Relaxed surfaces of Ac2AsSe (Fd-3m)

Miller indices refer to the conventional cell with roughly a = 12.8 Å. A slab's termination, or an adsorbate's site, needn't be the most stable one. Unless it was free, the lattice is the bulk crystal's, which may come from another functional.

A (100) slab (16 Ac, 8 As and 8 Se atoms), relaxed in r2SCAN:
32
Lattice="9.0298 0 0 0 9.0298 0 0 0 25.4648" pbc="T T F"
As 4.532 0 7.914
As 9.012 0 7.914
Se 4.534 4.515 7.888
Se 9.01 4.515 7.888
Ac 2.257 2.188 8.105
Ac 6.772 2.179 8.076
Ac 2.257 6.842 8.105
Ac 6.772 6.851 8.076
Ac 0.059 0 11.139
Ac 4.456 0 11.139
As 2.257 2.258 11.133
Se 6.772 2.261 11.117
As 2.257 6.772 11.133
Se 6.772 6.769 11.117
Ac 0.06 4.515 11.185
Ac 4.455 4.515 11.185
Se 0.004 0 14.348
Se 4.511 0 14.348
Ac 2.257 2.318 14.28
Ac 6.772 2.317 14.326
As 0.001 4.515 14.332
As 4.514 4.515 14.332
Ac 2.257 6.712 14.28
Ac 6.772 6.713 14.326
Ac 4.593 0 17.389
Ac 8.951 0 17.389
Ac 4.585 4.515 17.36
Ac 8.96 4.515 17.36
Se 2.257 2.238 17.577
As 6.772 2.24 17.551
Se 2.257 6.792 17.577
As 6.772 6.79 17.551

A (100) slab with Ac4Se2 beyond the crystal's formula (32 Ac, 14 As and 16 Se atoms), relaxed in r2SCAN:
62
Lattice="12.77 0 0 0 12.77 0 0 0 25.4648" pbc="T T F"
Se 9.593 0.014 7.907
As 6.416 3.222 7.896
Se 12.745 3.194 7.87
Se 3.208 6.399 7.9
Se 6.387 9.554 7.866
As 12.767 9.573 7.902
As 3.183 12.759 7.904
Ac 6.333 0.048 8.101
Ac 3.245 3.142 8.11
Ac 9.519 3.19 8.12
Ac 6.383 6.329 8.137
Ac 0.029 6.435 8.129
Ac 3.146 9.637 8.084
Ac 9.626 9.596 8.137
Ac 0.063 12.719 8.089
Se 0.005 0.002 11.136
Ac 3.241 0.045 11.127
As 3.194 3.188 11.143
Ac 6.359 3.166 11.134
Se 9.587 3.169 11.15
As 0.005 6.385 11.133
Ac 9.607 6.418 11.132
Ac 12.723 9.528 11.133
Se 3.195 9.582 11.13
As 9.581 9.581 11.148
As 6.382 12.766 11.126
Ac 0.037 3.244 11.177
Ac 3.162 6.344 11.193
Se 6.371 6.385 11.178
Ac 6.437 9.6 11.179
Ac 9.535 12.726 11.193
Se 3.188 0.002 14.329
Ac 12.722 0.045 14.337
Ac 3.156 3.244 14.288
Se 6.375 3.169 14.315
Ac 9.603 3.166 14.33
As 12.768 3.188 14.322
Ac 0.031 6.344 14.272
As 3.187 6.385 14.332
Ac 6.356 6.418 14.333
Se 9.591 6.385 14.287
Ac 3.239 9.528 14.332
As 6.382 9.581 14.317
Ac 9.526 9.6 14.285
Se 12.767 9.582 14.335
Ac 6.428 12.726 14.272
As 9.58 12.766 14.338
Ac 6.443 3.19 17.345
Ac 9.579 6.329 17.327
Ac 3.163 6.435 17.336
Ac 6.336 9.596 17.328
Ac 9.629 0.048 17.364
Ac 12.718 3.142 17.355
Ac 0.047 9.637 17.381
Ac 3.13 12.719 17.376
Se 6.369 0.014 17.558
Se 3.217 3.194 17.595
As 9.547 3.222 17.569
Se 12.754 6.399 17.565
As 3.195 9.573 17.563
Se 9.576 9.554 17.598
As 0.01 12.759 17.56

A (100) slab with Ac4Se4 beyond the crystal's formula (28 Ac, 12 As and 16 Se atoms), relaxed in r2SCAN:
56
Lattice="12.77 0 0 0 12.77 0 0 0 25.4648" pbc="T T F"
As 3.203 0.011 7.895
As 12.759 9.567 7.895
Se 0.166 3.173 7.963
Se 3.027 6.404 7.963
Se 6.366 9.743 7.963
Se 9.597 12.604 7.963
Ac 6.38 0.023 8.107
Ac 3.216 3.188 8.107
Ac 12.747 6.39 8.107
Ac 3.153 9.617 8.051
Ac 9.582 9.554 8.107
Ac 0.04 12.731 8.051
As 6.405 0.011 11.135
Ac 3.246 0.054 11.113
As 3.204 3.212 11.135
Ac 6.368 3.176 11.118
Ac 9.594 6.402 11.118
As 12.759 6.365 11.135
Ac 12.716 9.524 11.113
Se 3.189 9.581 11.114
As 9.558 9.566 11.135
Se 0.003 12.767 11.114
Ac 0.018 3.22 11.167
Se 9.561 3.209 11.205
Ac 3.174 6.358 11.167
Se 6.401 6.369 11.205
Ac 6.412 9.596 11.167
Ac 9.55 12.752 11.167
As 9.558 0.011 14.33
Ac 3.174 3.22 14.298
Se 6.401 3.209 14.26
Ac 9.594 3.176 14.347
As 12.759 3.212 14.33
Ac 0.018 6.358 14.298
As 3.204 6.365 14.33
Ac 6.368 6.402 14.347
Se 9.561 6.369 14.26
As 6.405 9.566 14.33
Ac 9.55 9.596 14.298
Ac 6.412 12.752 14.298
Ac 12.716 0.054 14.352
Ac 3.246 9.524 14.352
Se 0.003 9.581 14.351
Se 3.189 12.767 14.351
Ac 9.582 0.023 17.358
Ac 12.747 3.188 17.358
Ac 3.216 6.39 17.358
Ac 0.04 9.617 17.413
Ac 6.38 9.554 17.358
Ac 3.153 12.731 17.413
Se 3.027 3.173 17.502
Se 0.166 6.404 17.502
Se 9.597 9.743 17.502
Se 6.366 12.604 17.502
As 12.759 0.011 17.57
As 3.203 9.567 17.57

A (100) slab with Ac8Se4 beyond the crystal's formula (16 Ac, 4 As and 8 Se atoms), relaxed in r2SCAN:
28
Lattice="9.0298 0 0 0 9.0298 0 0 0 25.4648" pbc="T T F"
Se 6.772 2.236 7.88
Se 6.772 6.793 7.88
Ac 4.532 0 8.214
Ac 9.013 0 8.214
Ac 4.546 4.515 8.179
Ac 8.999 4.515 8.179
Ac 2.257 2.305 11.053
Ac 2.257 6.725 11.053
Ac 6.772 2.297 11.181
As 4.522 4.515 11.159
As 9.023 4.515 11.159
Ac 6.772 6.733 11.181
Se 4.526 0 11.259
Se 9.018 0 11.259
Se 2.257 2.269 14.206
Se 2.257 6.761 14.206
As 6.772 2.264 14.306
Ac 4.554 4.515 14.284
Ac 8.99 4.515 14.284
As 6.772 6.766 14.306
Ac 4.563 0 14.411
Ac 8.982 0 14.411
Ac 2.257 2.274 17.251
Ac 6.772 2.289 17.285
Ac 6.772 6.741 17.285
Ac 2.257 6.756 17.251
Se 0.021 4.515 17.585
Se 4.494 4.515 17.585

A (100) slab with Se4 beyond the crystal's formula (32 Ac, 16 As and 20 Se atoms), relaxed in r2SCAN:
68
Lattice="9.0298 0 0 0 18.0596 0 0 0 28.6573" pbc="T T F"
As 4.529 0 7.984
As 9.015 0 7.984
Ac 6.772 2.24 7.959
Ac 2.257 2.254 8.008
Se 4.536 4.256 8.046
Se 9.009 4.256 8.046
Se 4.536 13.803 8.046
Se 9.009 13.803 8.046
Ac 2.257 15.806 8.008
Ac 6.772 15.819 7.959
Ac 0.061 0 11.103
Ac 4.454 0 11.103
As 2.257 2.281 11.134
Se 6.772 2.276 11.115
Ac 0.06 4.611 11.055
Ac 4.455 4.611 11.055
Se 6.772 6.867 11.148
Se 6.772 11.193 11.148
Ac 0.06 13.449 11.055
Ac 4.455 13.449 11.055
As 2.257 15.778 11.134
Se 6.772 15.784 11.115
As 2.257 6.863 11.167
Ac 0.076 9.03 11.214
Ac 4.439 9.03 11.214
As 2.257 11.197 11.167
Se 0 0 14.329
Se 4.515 0 14.329
Ac 2.257 2.33 14.289
As 0 4.5 14.329
As 4.515 4.5 14.329
Ac 2.257 6.675 14.309
Ac 6.772 6.675 14.348
Se 0 9.03 14.329
Se 4.515 9.03 14.329
Ac 2.257 11.385 14.309
Ac 6.772 11.385 14.348
As 0 13.559 14.329
As 4.515 13.559 14.329
Ac 2.257 15.729 14.289
Ac 6.772 2.33 14.368
Ac 6.772 15.729 14.368
Ac 4.591 9.03 17.443
Ac 8.954 9.03 17.443
Se 2.257 2.276 17.542
As 6.772 2.281 17.523
Se 2.257 6.867 17.51
As 6.772 6.863 17.49
Se 2.257 11.193 17.51
As 6.772 11.197 17.49
Se 2.257 15.784 17.542
As 6.772 15.778 17.523
Ac 4.575 0 17.555
Ac 8.969 0 17.555
Ac 4.575 4.611 17.602
Ac 8.969 4.611 17.602
Ac 4.575 13.449 17.602
Ac 8.969 13.449 17.602
Ac 6.772 2.254 20.65
Se 0.021 4.256 20.612
Se 4.494 4.256 20.612
Se 0.021 13.803 20.612
Se 4.494 13.803 20.612
Ac 6.772 15.806 20.65
As 0.014 0 20.673
As 4.501 0 20.673
Ac 2.257 2.24 20.698
Ac 2.257 15.819 20.698
